Relaxed structures from a DFT study of F on N's site at the top of the slip by 1/2[1-10] on (110) in TiN (Fm-3m)

They can include metastable forms and reference structures, such as a clean host or a free molecule. Learned potentials proposed many of the starting structures, and made any amorphous part.

A guest at one site (FN59Ti60), relaxed in r2SCAN with the slip held:
120
Lattice="5.9855 -4.2324 0 5.9855 4.2324 0 0 -2.1162 22.8036" pbc="T T T"
Ti 4.488 -2.116 0.795
Ti 7.482 -2.116 0.792
N 1.496 0 0.794
N 4.488 0 0.794
N 7.482 0 0.794
N 10.476 0 0.794
Ti 4.49 2.116 0.795
Ti 7.482 2.116 0.797
Ti 5.986 -4.231 2.298
N 2.995 -2.116 2.287
N 5.985 -2.116 2.288
N 8.979 -2.116 2.288
Ti 2.993 0.001 2.298
Ti 5.986 -0.001 2.297
Ti 8.977 -0.001 2.297
N 5.983 2.116 2.287
Ti 4.486 -2.116 3.772
Ti 7.482 -2.116 3.77
N 1.496 -0.001 3.78
N 4.49 0 3.78
N 7.482 0.001 3.78
N 10.474 0 3.78
Ti 4.492 2.116 3.772
Ti 7.482 2.117 3.766
Ti 5.988 -4.236 5.264
N 2.995 -2.116 5.277
N 5.981 -2.116 5.272
N 8.982 -2.116 5.272
Ti 2.99 -0.003 5.264
Ti 5.988 0.003 5.265
Ti 8.976 0.003 5.265
N 5.983 2.116 5.277
Ti 4.495 -2.116 6.792
Ti 7.482 -2.118 6.753
N 1.496 -0.003 6.763
N 4.489 0 6.763
N 7.482 0.003 6.762
N 10.475 0 6.763
Ti 4.483 2.117 6.792
Ti 7.482 2.117 6.762
Ti 5.985 -4.234 8.278
N 2.996 -2.116 8.279
N 5.986 -2.116 8.27
N 8.977 -2.116 8.27
Ti 2.994 -0.001 8.278
Ti 5.985 0.002 8.277
Ti 8.979 0.002 8.277
N 5.982 2.116 8.279
Ti 7.482 -2.115 9.569
Ti 7.482 2.116 9.64
Ti 4.492 -2.116 9.697
N 1.496 0.028 9.734
N 4.49 0 9.709
N 7.482 -0.028 9.734
N 10.474 0 9.709
Ti 4.486 2.116 9.697
Ti 4.489 -4.232 11.706
N 1.496 -2.116 11.678
N 4.557 -2.116 11.69
F 7.482 -2.117 11.713
N 10.406 -2.116 11.69
Ti 1.496 -0.186 11.707
Ti 4.489 0 11.706
Ti 7.482 0.187 11.708
N 5.999 -4.218 13.098
Ti 2.997 -2.116 13.148
N 2.979 0.014 13.098
N 5.999 -0.014 13.098
N 8.965 -0.014 13.098
Ti 5.981 2.116 13.148
Ti 5.865 -2.116 13.257
Ti 9.098 -2.116 13.257
Ti 4.489 -4.233 14.623
Ti 7.482 -4.218 14.619
N 1.496 -2.116 14.641
N 7.482 -2.116 14.616
Ti 4.489 0 14.623
Ti 7.482 -0.014 14.619
N 4.477 -2.116 14.663
N 10.486 -2.116 14.663
N 5.988 -4.232 16.133
Ti 3.005 -2.116 16.126
Ti 5.998 -2.116 16.143
Ti 8.965 -2.116 16.143
N 2.99 0.001 16.133
N 5.988 -0.001 16.133
N 8.975 -0.001 16.133
Ti 5.973 2.116 16.126
Ti 4.488 -4.232 17.637
Ti 7.482 -4.235 17.641
N 1.496 -2.116 17.62
N 4.486 -2.116 17.63
N 7.482 -2.116 17.629
N 10.478 -2.116 17.63
Ti 4.49 0 17.637
Ti 7.482 0.002 17.642
N 5.984 -4.234 19.119
Ti 2.99 -2.116 19.12
Ti 5.983 -2.116 19.11
Ti 8.981 -2.116 19.11
N 2.994 -0.002 19.119
N 5.984 0.002 19.119
N 8.98 0.002 19.119
Ti 5.988 2.116 19.12
Ti 4.489 -4.232 20.61
Ti 7.482 -4.231 20.609
N 1.496 -2.117 20.613
N 4.491 -2.116 20.613
N 7.482 -2.116 20.613
N 10.473 -2.116 20.613
Ti 4.49 0 20.61
Ti 7.482 -0.002 20.608
N 5.985 -4.232 22.105
Ti 2.992 -2.116 22.103
Ti 5.984 -2.117 22.108
Ti 8.979 -2.117 22.108
N 2.994 0 22.105
N 5.985 0 22.105
N 8.979 0 22.105
Ti 5.986 2.117 22.103

A guest at one site (FN59Ti60), relaxed in r2SCAN with the slip held:
120
Lattice="5.9855 -4.2324 0 5.9855 4.2324 0 0 -2.1162 22.8036" pbc="T T T"
Ti 4.49 -2.116 0.801
Ti 7.481 -2.116 0.801
N 1.496 0 0.796
N 4.489 0 0.796
N 7.482 0 0.796
N 10.475 0 0.796
Ti 4.49 2.116 0.797
Ti 7.481 2.116 0.797
Ti 5.985 -4.232 2.298
N 2.992 -2.116 2.29
N 5.985 -2.116 2.29
N 8.979 -2.116 2.29
Ti 2.992 0 2.298
Ti 5.985 0 2.299
Ti 8.979 0 2.298
N 5.985 2.116 2.29
Ti 4.489 -2.116 3.769
Ti 7.482 -2.116 3.769
N 1.497 0 3.777
N 4.49 0 3.777
N 7.481 0 3.777
N 10.474 0 3.777
Ti 4.489 2.116 3.77
Ti 7.482 2.116 3.77
Ti 5.985 -4.231 5.261
N 2.993 -2.116 5.273
N 5.985 -2.116 5.27
N 8.978 -2.116 5.273
Ti 2.992 0 5.256
Ti 5.985 -0.002 5.266
Ti 8.979 0 5.256
N 5.985 2.116 5.27
Ti 4.491 -2.119 6.773
Ti 7.48 -2.119 6.773
N 1.495 0 6.756
N 4.492 0 6.757
N 7.479 0 6.757
N 10.476 0 6.756
Ti 4.491 2.119 6.774
Ti 7.48 2.119 6.774
Ti 3 0 8.248
Ti 8.971 0 8.248
Ti 5.985 -4.232 8.275
N 2.993 -2.116 8.278
N 5.985 -2.113 8.281
N 8.978 -2.116 8.278
Ti 5.985 0 8.278
N 5.985 2.113 8.28
Ti 4.484 -2.093 9.676
Ti 7.487 -2.093 9.676
N 1.51 0 9.659
N 4.493 0 9.693
N 7.478 0 9.693
N 10.461 0 9.659
Ti 4.485 2.093 9.676
Ti 7.486 2.093 9.676
Ti 1.611 0 11.567
Ti 10.36 0 11.567
N 4.509 -2.154 11.696
N 7.462 -2.154 11.696
N 1.477 -2.078 11.696
N 10.494 -2.078 11.696
Ti 4.412 0 11.682
Ti 7.559 0 11.682
Ti 2.993 -2.116 13.133
Ti 8.978 -2.116 13.133
Ti 5.985 -1.936 13.112
N 5.985 0 13.076
Ti 5.985 1.936 13.111
F 5.985 -4.232 13.228
N 2.977 0 13.173
N 8.994 0 13.173
N 1.478 -2.095 14.625
N 4.506 -2.137 14.625
N 7.465 -2.137 14.625
N 10.493 -2.095 14.625
Ti 4.494 -0.001 14.645
Ti 7.477 -0.001 14.645
Ti 4.35 -4.232 14.771
Ti 7.621 -4.232 14.771
N 5.985 -4.233 16.113
Ti 2.993 -2.116 16.139
Ti 5.985 -2.146 16.131
Ti 8.978 -2.116 16.139
N 5.985 0 16.139
Ti 5.985 2.147 16.13
N 3.019 0 16.168
N 8.952 0 16.168
N 1.493 -2.115 17.638
N 4.492 -2.118 17.639
N 7.479 -2.118 17.639
N 10.478 -2.115 17.638
Ti 4.477 0 17.627
Ti 7.493 0 17.627
Ti 4.506 -4.233 17.65
Ti 7.465 -4.233 17.65
N 5.985 -4.233 19.13
Ti 2.993 -2.116 19.126
Ti 5.985 -2.108 19.134
Ti 8.978 -2.116 19.126
N 2.997 0 19.132
N 5.985 0 19.12
N 8.974 0 19.132
Ti 5.985 2.108 19.134
Ti 4.489 -4.232 20.614
Ti 7.482 -4.232 20.614
N 1.498 -2.118 20.617
N 4.488 -2.115 20.617
N 7.483 -2.115 20.617
N 10.473 -2.118 20.617
Ti 4.494 0 20.627
Ti 7.477 0 20.627
N 5.985 -4.233 22.109
Ti 2.992 -2.116 22.103
Ti 5.985 -2.116 22.103
Ti 8.979 -2.116 22.103
N 2.991 0 22.109
N 5.985 0 22.112
N 8.98 0 22.109
Ti 5.985 2.116 22.104

A guest at one site (FN59Ti60), relaxed in r2SCAN with the slip held:
120
Lattice="5.9855 -4.2324 0 5.9855 4.2324 0 0 -2.1162 22.8036" pbc="T T T"
Ti 4.488 -2.116 0.796
Ti 7.482 -2.117 0.798
N 1.496 0 0.8
N 4.491 0 0.801
N 7.482 0 0.799
N 10.473 0 0.801
Ti 4.49 2.116 0.796
Ti 7.482 2.117 0.798
Ti 5.987 -4.233 2.304
N 2.993 -2.116 2.295
N 5.986 -2.116 2.296
N 8.978 -2.116 2.296
Ti 2.992 0 2.304
Ti 5.986 0 2.306
Ti 8.978 0 2.306
N 5.985 2.116 2.295
Ti 4.488 -2.116 3.781
Ti 7.482 -2.115 3.779
N 1.496 0 3.788
N 4.489 0 3.788
N 7.482 0 3.788
N 10.475 0 3.788
Ti 4.49 2.116 3.781
Ti 7.482 2.115 3.78
Ti 5.987 -4.232 5.274
N 2.993 -2.116 5.282
N 5.987 -2.116 5.284
N 8.977 -2.116 5.284
Ti 2.992 0 5.274
Ti 5.984 0 5.273
Ti 8.979 0 5.273
N 5.986 2.116 5.282
Ti 4.489 -2.116 6.779
Ti 7.482 -2.115 6.792
N 1.496 0 6.773
N 4.49 0 6.772
N 7.482 0 6.772
N 10.474 0 6.772
Ti 4.489 2.116 6.779
Ti 7.482 2.115 6.786
Ti 5.99 -4.228 8.281
N 2.988 -2.116 8.289
N 5.989 -2.116 8.292
N 8.975 -2.116 8.292
Ti 2.988 0.005 8.281
Ti 5.988 -0.005 8.284
Ti 8.975 -0.005 8.284
N 5.99 2.116 8.289
Ti 4.484 -2.116 9.669
Ti 7.482 -2.117 9.71
N 1.496 0 9.716
N 4.489 0 9.691
N 7.482 0 9.715
N 10.474 0 9.691
Ti 4.494 2.116 9.669
Ti 7.482 2.117 9.699
Ti 4.49 -4.232 11.682
Ti 7.482 -4.228 11.72
N 1.496 -2.116 11.685
N 4.454 -2.116 11.655
N 7.482 -2.116 11.729
Ti 4.488 0 11.682
Ti 7.482 -0.005 11.721
N 4.524 2.116 11.655
Ti 5.862 -2.117 12.956
Ti 9.102 -2.117 12.956
N 5.997 -4.214 13.117
Ti 2.981 -2.116 13.112
N 2.982 0.019 13.117
N 5.996 -0.018 13.115
N 8.968 -0.018 13.115
Ti 5.998 2.116 13.112
Ti 7.482 -4.409 14.628
Ti 4.489 -4.232 14.601
N 1.496 -2.116 14.632
N 4.526 -2.116 14.62
F 7.482 -2.116 14.641
N 10.438 -2.116 14.62
Ti 4.489 0 14.601
Ti 7.482 0.177 14.63
N 5.998 -4.214 16.113
Ti 2.993 -2.116 16.141
N 2.981 0.018 16.113
N 5.997 -0.019 16.113
N 8.966 -0.019 16.113
Ti 5.985 2.116 16.141
Ti 5.85 -2.116 16.256
Ti 9.113 -2.116 16.256
Ti 4.488 -4.233 17.626
Ti 7.482 -4.2 17.628
N 1.496 -2.116 17.63
N 7.482 -2.116 17.591
Ti 4.49 0 17.626
Ti 7.482 -0.032 17.627
N 4.47 -2.116 17.652
N 10.494 -2.116 17.652
N 5.988 -4.23 19.124
Ti 3.01 -2.116 19.102
Ti 5.998 -2.116 19.13
Ti 8.965 -2.116 19.13
N 2.99 0.002 19.124
N 5.988 -0.002 19.124
N 8.975 -0.002 19.124
Ti 5.968 2.116 19.102
Ti 4.489 -4.232 20.619
Ti 7.482 -4.243 20.628
N 1.496 -2.116 20.61
N 4.486 -2.116 20.623
N 7.482 -2.116 20.618
N 10.477 -2.116 20.623
Ti 4.49 0 20.619
Ti 7.482 0.011 20.628
N 5.985 -4.234 22.111
Ti 2.991 -2.116 22.118
Ti 5.984 -2.116 22.108
Ti 8.98 -2.116 22.108
N 2.993 -0.002 22.111
N 5.984 0.002 22.111
N 8.979 0.002 22.111
Ti 5.987 2.116 22.118

A guest at one site (FN59Ti60), relaxed in r2SCAN with the slip held:
120
Lattice="5.9855 -4.2324 0 5.9855 4.2324 0 0 -2.1162 22.8036" pbc="T T T"
Ti 4.489 -2.116 0.806
Ti 7.482 -2.093 0.797
N 1.496 0 0.806
N 4.47 0 0.833
N 7.482 0 0.775
N 10.493 0 0.833
Ti 4.489 2.116 0.806
Ti 7.482 2.093 0.797
Ti 5.97 -4.232 2.297
N 2.99 -2.118 2.307
N 5.988 -2.114 2.307
N 8.976 -2.114 2.307
Ti 3.008 0 2.297
Ti 5.999 0 2.323
Ti 8.965 0 2.323
N 5.988 2.114 2.307
Ti 4.489 -2.116 3.79
Ti 7.482 -2.121 3.797
N 1.496 0 3.79
N 4.486 0 3.801
N 7.482 0 3.8
N 10.478 0 3.801
Ti 4.489 2.116 3.79
Ti 7.482 2.121 3.797
Ti 5.989 -4.232 5.294
N 2.994 -2.114 5.293
N 5.985 -2.118 5.293
N 8.979 -2.118 5.293
Ti 2.989 0 5.294
Ti 5.983 0 5.282
Ti 8.981 0 5.282
N 5.985 2.118 5.293
Ti 4.489 -2.116 6.79
Ti 7.482 -2.113 6.793
N 1.496 0 6.78
N 4.491 0 6.781
N 7.482 0 6.78
N 10.472 0 6.781
Ti 4.489 2.116 6.79
Ti 7.482 2.113 6.791
Ti 5.987 -4.232 8.287
N 2.994 -2.117 8.303
N 5.985 -2.116 8.302
N 8.979 -2.116 8.302
Ti 2.991 0 8.287
Ti 5.985 0 8.295
Ti 8.979 0 8.295
N 5.985 2.116 8.303
Ti 4.491 -2.116 9.696
Ti 7.482 -2.117 9.695
N 1.496 0 9.713
N 4.486 0 9.712
N 7.482 0 9.712
N 10.478 0 9.712
Ti 4.487 2.117 9.696
Ti 7.482 2.117 9.695
Ti 4.49 -4.232 11.706
Ti 7.482 -4.23 11.704
N 1.496 -2.115 11.687
N 4.494 -2.116 11.689
N 7.482 -2.116 11.688
N 10.47 -2.116 11.689
Ti 4.488 0 11.706
Ti 7.482 -0.004 11.704
N 5.986 -4.233 13.101
Ti 2.995 -2.116 13.097
Ti 5.987 -2.116 13.117
Ti 8.976 -2.116 13.117
N 2.993 -0.001 13.101
N 5.986 0.001 13.1
N 8.978 0.001 13.1
Ti 5.983 2.116 13.097
Ti 4.489 -4.233 14.604
Ti 7.482 -4.25 14.598
N 1.496 -2.116 14.625
N 4.484 -2.116 14.615
N 7.482 -2.116 14.619
N 10.479 -2.116 14.615
Ti 4.489 0 14.604
Ti 7.482 0.017 14.598
N 5.988 -4.232 16.108
Ti 3.013 -2.116 16.134
Ti 6.001 -2.116 16.109
Ti 8.963 -2.116 16.109
N 2.99 0 16.108
N 5.989 -0.001 16.108
N 8.975 -0.001 16.108
Ti 5.965 2.116 16.134
Ti 4.49 -4.232 17.614
Ti 7.482 -4.206 17.625
N 1.496 -2.117 17.608
N 4.469 -2.116 17.58
N 7.482 -2.116 17.642
N 10.495 -2.116 17.58
Ti 4.489 0 17.614
Ti 7.482 -0.027 17.625
Ti 5.853 -2.116 18.969
Ti 9.11 -2.116 18.969
N 6 -4.211 19.121
Ti 3.001 -2.116 19.094
N 2.978 0.021 19.121
N 6 -0.021 19.12
N 8.963 -0.021 19.12
Ti 5.977 2.116 19.094
Ti 7.482 -4.417 20.608
Ti 4.489 -4.232 20.609
N 1.496 -2.116 20.607
N 4.515 -2.116 20.61
F 7.482 -2.116 20.612
N 10.448 -2.116 20.61
Ti 4.489 0 20.609
Ti 7.482 0.185 20.61
N 6 -4.211 22.097
Ti 2.996 -2.116 22.118
N 2.979 0.021 22.097
N 5.999 -0.021 22.097
N 8.965 -0.021 22.097
Ti 5.983 2.116 22.118
Ti 5.851 -2.116 22.239
Ti 9.113 -2.116 22.239

A guest at one site (FN59Ti60), relaxed in r2SCAN with the slip held:
120
Lattice="5.9855 -4.2324 0 5.9855 4.2324 0 0 -2.1162 22.8036" pbc="T T T"
N 1.481 0.022 0.788
N 4.504 -0.022 0.788
N 7.467 -0.022 0.788
N 10.49 0.022 0.788
Ti 4.478 2.116 0.81
Ti 7.493 2.116 0.81
Ti 4.355 -2.116 0.93
Ti 7.616 -2.116 0.93
Ti 5.985 -4.209 2.303
N 2.973 -2.116 2.332
N 5.985 -2.116 2.271
N 8.998 -2.116 2.332
Ti 2.993 0 2.309
Ti 5.985 -0.023 2.304
Ti 8.978 0 2.309
N 5.985 2.116 2.302
Ti 4.504 -2.117 3.795
Ti 7.467 -2.117 3.795
N 1.493 0.001 3.8
N 4.492 -0.002 3.8
N 7.479 -0.002 3.8
N 10.478 0.001 3.8
Ti 4.472 2.117 3.777
Ti 7.499 2.117 3.777
Ti 5.985 -4.239 5.297
N 2.991 -2.116 5.3
N 5.985 -2.116 5.294
N 8.98 -2.116 5.3
Ti 2.993 0 5.288
Ti 5.985 0.006 5.296
Ti 8.978 0 5.288
N 5.985 2.116 5.286
Ti 4.489 -2.116 6.794
Ti 7.482 -2.116 6.794
N 1.498 -0.002 6.782
N 4.487 0.002 6.782
N 7.484 0.002 6.782
N 10.473 -0.002 6.782
Ti 4.493 2.116 6.805
Ti 7.478 2.116 6.805
Ti 5.985 -4.234 8.289
N 2.993 -2.116 8.306
N 5.985 -2.116 8.302
N 8.978 -2.116 8.306
Ti 2.993 0 8.287
Ti 5.985 0.002 8.288
Ti 8.978 0 8.287
N 5.985 2.116 8.301
Ti 4.491 -2.116 9.7
Ti 7.48 -2.116 9.7
N 1.498 0.001 9.715
N 4.488 -0.001 9.714
N 7.483 -0.001 9.714
N 10.473 0.001 9.715
Ti 4.493 2.116 9.701
Ti 7.478 2.116 9.701
Ti 4.491 -4.232 11.706
Ti 7.48 -4.232 11.706
N 1.497 -2.115 11.692
N 4.488 -2.117 11.691
N 7.483 -2.117 11.691
N 10.474 -2.115 11.692
Ti 4.493 0 11.705
Ti 7.478 0 11.705
N 5.985 -4.232 13.104
Ti 2.992 -2.116 13.119
Ti 5.985 -2.114 13.117
Ti 8.979 -2.116 13.119
N 2.992 0 13.1
N 5.985 0 13.105
N 8.979 0 13.1
Ti 5.985 2.114 13.118
Ti 4.489 -4.232 14.612
Ti 7.482 -4.232 14.612
N 1.498 -2.118 14.623
N 4.488 -2.114 14.623
N 7.483 -2.114 14.623
N 10.473 -2.118 14.623
Ti 4.493 0 14.601
Ti 7.478 0 14.601
N 5.985 -4.233 16.112
Ti 2.992 -2.116 16.118
Ti 5.985 -2.109 16.109
Ti 8.979 -2.116 16.118
N 2.995 0 16.106
N 5.985 0 16.119
N 8.976 0 16.106
Ti 5.985 2.11 16.11
Ti 4.504 -4.232 17.611
Ti 7.467 -4.232 17.611
N 1.493 -2.115 17.606
N 4.492 -2.118 17.606
N 7.479 -2.118 17.606
N 10.478 -2.115 17.606
Ti 4.472 -0.001 17.629
Ti 7.499 -0.001 17.629
N 5.985 -4.233 19.135
Ti 2.992 -2.116 19.097
Ti 5.985 -2.139 19.102
Ti 8.979 -2.116 19.097
N 3.013 0 19.074
N 5.985 0 19.104
N 8.958 0 19.074
Ti 5.985 2.14 19.102
Ti 4.355 -4.233 20.476
Ti 7.616 -4.233 20.476
N 1.481 -2.094 20.618
N 4.504 -2.139 20.618
N 7.467 -2.139 20.618
N 10.49 -2.094 20.618
Ti 4.478 0 20.596
Ti 7.493 0 20.596
F 5.985 -4.232 22.105
Ti 2.993 -2.116 22.105
Ti 8.978 -2.116 22.105
Ti 5.985 -1.929 22.105
N 2.967 0 22.105
N 5.985 0 22.105
N 9.004 0 22.105
Ti 5.985 1.929 22.105
